Relaxed crystal structures

ZrV4As2 (P42/mnm), relaxed in PBEsol:
{"group": "P4_2/mnm", "cell": {"a": 7.899, "c": 3.361}, "sites": [["Zr", "2b", 0, 0, 0.5], ["V", "8i", 0.0787, 0.338, 0], ["As", "4g", 0.2004, 0.7996, 0]]}

ZrCo4Ge2 (P42/mnm), relaxed in PBEsol:
{"group": "P4_2/mnm", "cell": {"a": 6.981, "c": 3.671}, "sites": [["Zr", "2b", 0, 0, 0.5], ["Co", "8i", 0.0862, 0.3528, 0], ["Ge", "4g", 0.2187, 0.7813, 0]]}
